Relaxed surfaces of TiNbFe4 (P-3m1)

Miller indices refer to the conventional cell with roughly a = 4.7 Å, c = 7.8 Å. A slab's termination, or an adsorbate's site, needn't be the most stable one. Unless it was free, the lattice is the bulk crystal's, which may come from another functional.

A (11-20) slab (32 Fe, 8 Nb and 8 Ti atoms, net moment 65.1 μB), relaxed in r2SCAN with the first 24 atoms held:
48
Lattice="7.9363 0 0 0 8.417 0 0 0 23.2981" pbc="T T F"
Fe 5.978 0.979 6.19
Fe 2.011 3.859 6.228
Fe 5.925 4.558 6.228
Fe 1.958 7.438 6.19
Fe 0 0 7.335
Fe 3.968 0 7.298
Fe 1.966 1.416 7.332
Fe 5.971 7.001 7.332
Nb 4.405 2.777 7.461
Ti 7.49 2.793 7.461
Ti 0.447 5.624 7.461
Nb 3.531 5.64 7.461
Fe 5.971 0.709 8.598
Fe 1.966 3.499 8.57
Fe 5.971 4.918 8.57
Fe 1.966 7.708 8.598
Ti 0.459 1.403 9.799
Nb 3.487 1.403 9.799
Fe 5.971 2.79 9.799
Fe 0 4.209 9.799
Fe 3.968 4.209 9.799
Fe 1.966 5.627 9.799
Nb 4.449 7.014 9.799
Ti 7.477 7.014 9.799
Fe 5.98 0.715 10.996
Fe 1.96 3.489 11.021
Fe 5.976 4.928 11.021
Fe 1.956 7.702 10.996
Fe 0 0 12.231
Fe 3.968 0 12.198
Fe 1.968 1.416 12.195
Nb 4.473 2.828 12.194
Ti 7.469 2.819 12.201
Ti 0.467 5.599 12.201
Nb 3.463 5.589 12.194
Fe 5.969 7.001 12.195
Fe 1.966 3.478 13.476
Fe 5.97 4.939 13.476
Fe 5.968 0.674 13.553
Fe 1.968 7.743 13.553
Nb 3.512 1.426 14.449
Nb 4.424 6.991 14.449
Ti 0.485 1.399 14.503
Ti 7.451 7.018 14.503
Fe 5.988 2.754 14.59
Fe 0 4.209 14.636
Fe 3.968 4.209 14.634
Fe 1.948 5.663 14.59

A (11-20) slab with C added as an adsorbate (1 C, 32 Fe, 8 Nb and 8 Ti atoms, net moment 65.6 μB), relaxed in r2SCAN with the first 24 atoms held:
49
Lattice="7.9363 0 0 0 8.417 0 0 0 23.2981" pbc="T T F"
Fe 0 4.209 6.145
Fe 3.968 4.209 6.139
Fe 5.986 2.752 6.189
Fe 1.951 5.665 6.189
Ti 0.487 1.393 6.272
Nb 3.518 1.424 6.313
Nb 4.419 6.993 6.313
Ti 7.449 7.024 6.272
Fe 5.974 0.673 7.23
Fe 1.962 7.744 7.23
Fe 1.965 3.487 7.306
Fe 5.971 4.93 7.306
Fe 0 0 8.57
Fe 3.968 0 8.57
Fe 1.966 1.419 8.57
Nb 4.449 2.806 8.57
Ti 7.477 2.806 8.57
Ti 0.459 5.611 8.57
Nb 3.487 5.611 8.57
Fe 5.971 6.998 8.57
Fe 5.971 0.709 9.799
Fe 1.966 3.499 9.771
Fe 5.971 4.918 9.771
Fe 1.966 7.708 9.799
Ti 0.458 1.398 10.973
Nb 3.49 1.391 10.963
Fe 5.962 2.785 11.007
Fe 0.002 4.209 10.975
Fe 3.966 4.206 10.984
Fe 1.966 5.635 10.982
Nb 4.457 7.018 10.952
Ti 7.467 7.024 10.962
Fe 5.953 0.672 12.209
Fe 5.977 4.929 12.244
Fe 1.975 7.749 12.191
Fe 1.962 3.498 12.252
Ti 0.444 5.638 13.319
Nb 3.551 5.67 13.314
Nb 4.413 2.775 13.413
Ti 7.486 2.762 13.364
Fe 0.009 8.399 13.436
Fe 1.962 1.423 13.471
Fe 5.968 7.005 13.48
Fe 3.953 8.415 13.491
Fe 2.029 3.875 14.556
Fe 6.004 4.718 14.59
Fe 1.956 7.464 14.603
Fe 5.993 0.879 14.65
C 5.966 2.82 14.765

A (11-20) slab with O added as an adsorbate (32 Fe, 8 Nb, 1 O and 8 Ti atoms, net moment 66.5 μB), relaxed in r2SCAN with the first 24 atoms held:
49
Lattice="7.9363 0 0 0 8.417 0 0 0 23.2981" pbc="T T F"
Fe 0 4.209 6.145
Fe 3.968 4.209 6.139
Fe 5.986 2.752 6.189
Fe 1.951 5.665 6.189
Ti 0.487 1.393 6.272
Nb 3.518 1.424 6.313
Nb 4.419 6.993 6.313
Ti 7.449 7.024 6.272
Fe 5.974 0.673 7.23
Fe 1.962 7.744 7.23
Fe 1.965 3.487 7.306
Fe 5.971 4.93 7.306
Fe 0 0 8.57
Fe 3.968 0 8.57
Fe 1.966 1.419 8.57
Nb 4.449 2.806 8.57
Ti 7.477 2.806 8.57
Ti 0.459 5.611 8.57
Nb 3.487 5.611 8.57
Fe 5.971 6.998 8.57
Fe 5.971 0.709 9.799
Fe 1.966 3.499 9.771
Fe 5.971 4.918 9.771
Fe 1.966 7.708 9.799
Ti 0.458 1.4 10.985
Nb 3.477 1.396 10.953
Fe 5.97 2.78 10.992
Fe 0 4.209 11.003
Fe 3.968 4.209 10.97
Fe 1.967 5.637 10.992
Nb 4.459 7.021 10.953
Ti 7.478 7.017 10.985
Fe 5.96 0.681 12.202
Fe 1.977 3.493 12.232
Fe 5.96 4.924 12.232
Fe 1.976 7.736 12.202
Nb 4.373 2.78 13.34
Nb 3.563 5.638 13.34
Ti 7.489 2.779 13.424
Ti 0.447 5.638 13.424
Fe 0 0 13.456
Fe 3.968 0 13.478
Fe 1.976 1.418 13.452
Fe 5.96 6.999 13.452
Fe 5.961 0.929 14.587
Fe 1.937 3.713 14.571
Fe 5.999 4.704 14.571
Fe 1.975 7.488 14.587
O 0 4.209 14.727

A (11-20) slab (32 Fe, 8 Nb and 8 Ti atoms, net moment 65 μB), relaxed in r2SCAN with the first 24 atoms held:
48
Lattice="7.9363 0 0 0 8.417 0 0 0 23.2981" pbc="T T F"
Fe 0 4.209 6.145
Fe 3.968 4.209 6.139
Fe 5.986 2.752 6.189
Fe 1.951 5.665 6.189
Ti 0.487 1.393 6.272
Nb 3.518 1.424 6.313
Nb 4.419 6.993 6.313
Ti 7.449 7.024 6.272
Fe 5.974 0.673 7.23
Fe 1.962 7.744 7.23
Fe 1.965 3.487 7.306
Fe 5.971 4.93 7.306
Fe 0 0 8.57
Fe 3.968 0 8.57
Fe 1.966 1.419 8.57
Nb 4.449 2.806 8.57
Ti 7.477 2.806 8.57
Ti 0.459 5.611 8.57
Nb 3.487 5.611 8.57
Fe 5.971 6.998 8.57
Fe 5.971 0.709 9.799
Fe 1.966 3.499 9.771
Fe 5.971 4.918 9.771
Fe 1.966 7.708 9.799
Ti 0.466 1.392 10.967
Nb 3.481 1.393 10.959
Fe 5.97 2.782 10.982
Fe 0 4.209 10.97
Fe 3.968 4.209 10.979
Fe 1.966 5.635 10.982
Nb 4.455 7.024 10.959
Ti 7.471 7.025 10.967
Fe 5.965 0.675 12.211
Fe 1.972 7.742 12.211
Fe 1.961 3.499 12.254
Fe 5.976 4.918 12.254
Nb 4.405 2.77 13.316
Ti 7.489 2.786 13.314
Ti 0.448 5.631 13.314
Nb 3.532 5.647 13.316
Fe 0 0 13.464
Fe 3.968 0 13.5
Fe 1.97 1.421 13.475
Fe 5.967 6.996 13.475
Fe 5.976 0.995 14.606
Fe 2.014 3.893 14.571
Fe 5.923 4.524 14.571
Fe 1.96 7.422 14.606
